Relaxed crystal structures

MoBe4Cd3Sn8P16 (I-4), relaxed in r2SCAN:
{"group": "I-4", "cell": {"a": 7.943, "c": 22.632}, "sites": [["Mo", "2a", 0, 0, 0], ["Be", "8g", 0.2456, 0.2493, 0.1244], ["Cd", "2b", 0, 0, 0.5], ["Cd", "2c", 0, 0.5, 0.25], ["Cd", "2d", 0, 0.5, 0.75], ["Sn", "4e", 0, 0, 0.2523], ["Sn", "4f", 0, 0.5, 0.0015], ["Sn", "8g", 0.2472, 0.752, 0.1244], ["P", "8g", 0.025, 0.7483, 0.4312], ["P", "8g", 0.026, 0.2464, 0.1832], ["P", "8g", 0.0262, 0.2517, 0.6804], ["P", "8g", 0.0271, 0.7661, 0.9374]]}

MoBe4Cd3Sn8P16 (I-4), relaxed in r2SCANh:
{"group": "I-4", "cell": {"a": 7.931, "c": 22.553}, "sites": [["Mo", "2a", 0, 0, 0], ["Be", "8g", 0.2458, 0.249, 0.1243], ["Cd", "2b", 0, 0, 0.5], ["Cd", "2c", 0, 0.5, 0.25], ["Cd", "2d", 0, 0.5, 0.75], ["Sn", "4e", 0, 0, 0.2522], ["Sn", "4f", 0, 0.5, 0.0014], ["Sn", "8g", 0.2475, 0.7518, 0.1244], ["P", "8g", 0.0252, 0.246, 0.1831], ["P", "8g", 0.0254, 0.251, 0.6805], ["P", "8g", 0.0245, 0.7478, 0.4313], ["P", "8g", 0.0257, 0.7647, 0.9373]]}

RuBe3Cd4Sn8P16 (I-4), relaxed in r2SCAN:
{"group": "I-4", "cell": {"a": 8.052, "c": 22.574}, "sites": [["Ru", "2a", 0, 0, 0], ["Be", "2b", 0, 0, 0.5], ["Be", "2c", 0, 0.5, 0.25], ["Be", "2d", 0, 0.5, 0.75], ["Cd", "8g", 0.2428, 0.2498, 0.374], ["Sn", "4e", 0, 0, 0.2487], ["Sn", "4f", 0, 0.5, 0.5009], ["Sn", "8g", 0.247, 0.2501, 0.6249], ["P", "8g", 0.0011, 0.2733, 0.6938], ["P", "8g", 0.0026, 0.2264, 0.9426], ["P", "8g", 0.004, 0.7737, 0.4435], ["P", "8g", 0.0046, 0.275, 0.1923]]}

TiBe3Cd4Sn8P16 (I-4), relaxed in r2SCAN:
{"group": "I-4", "cell": {"a": 8.053, "c": 22.868}, "sites": [["Ti", "2a", 0, 0, 0], ["Be", "2b", 0, 0, 0.5], ["Be", "2c", 0, 0.5, 0.25], ["Be", "2d", 0, 0.5, 0.75], ["Cd", "8g", 0.2422, 0.2484, 0.3734], ["Sn", "4e", 0, 0, 0.2464], ["Sn", "4f", 0, 0.5, 0.5006], ["Sn", "8g", 0.243, 0.2432, 0.6274], ["P", "8g", 0.0009, 0.7309, 0.6956], ["P", "8g", 0.0033, 0.7747, 0.4433], ["P", "8g", 0.0039, 0.2769, 0.192], ["P", "8g", 0.0041, 0.7586, 0.9365]]}

NiBe3Cd4Sn8P16 (I-4), relaxed in r2SCAN:
{"group": "I-4", "cell": {"a": 8.003, "c": 22.638}, "sites": [["Ni", "2a", 0, 0, 0], ["Be", "2b", 0, 0, 0.5], ["Be", "2c", 0, 0.5, 0.25], ["Be", "2d", 0, 0.5, 0.75], ["Cd", "8g", 0.2479, 0.25, 0.3748], ["Sn", "4e", 0, 0, 0.2493], ["Sn", "4f", 0, 0.5, 0.5008], ["Sn", "8g", 0.2482, 0.2503, 0.6248], ["P", "8g", 0.0011, 0.7733, 0.9429], ["P", "8g", 0.0015, 0.2737, 0.6933], ["P", "8g", 0.0034, 0.2747, 0.1925], ["P", "8g", 0.0027, 0.7739, 0.4433]]}

ReBe4Cd3Sn8P16 (I-4), relaxed in r2SCAN:
{"group": "I-4", "cell": {"a": 7.942, "c": 22.572}, "sites": [["Re", "2a", 0, 0, 0], ["Be", "8g", 0.2438, 0.2504, 0.124], ["Cd", "2b", 0, 0, 0.5], ["Cd", "2c", 0, 0.5, 0.25], ["Cd", "2d", 0, 0.5, 0.75], ["Sn", "4e", 0, 0, 0.2532], ["Sn", "4f", 0, 0.5, 0.0007], ["Sn", "8g", 0.2453, 0.7531, 0.1243], ["P", "8g", 0.0238, 0.7475, 0.4314], ["P", "8g", 0.0268, 0.2457, 0.1835], ["P", "8g", 0.0265, 0.2529, 0.6795], ["P", "8g", 0.0281, 0.7735, 0.9382]]}

CuBe4Cd3Sn8P16 (I-4), relaxed in r2SCAN:
{"group": "I-4", "cell": {"a": 7.889, "c": 22.623}, "sites": [["Cu", "2a", 0, 0, 0], ["Be", "8g", 0.2441, 0.2466, 0.1231], ["Cd", "2b", 0, 0, 0.5], ["Cd", "2c", 0, 0.5, 0.25], ["Cd", "2d", 0, 0.5, 0.75], ["Sn", "4e", 0, 0, 0.2526], ["Sn", "4f", 0, 0.5, 0.0008], ["Sn", "8g", 0.2454, 0.7536, 0.1231], ["P", "8g", 0.0244, 0.2314, 0.0619], ["P", "8g", 0.0254, 0.2533, 0.5681], ["P", "8g", 0.0249, 0.7479, 0.3203], ["P", "8g", 0.026, 0.754, 0.8174]]}
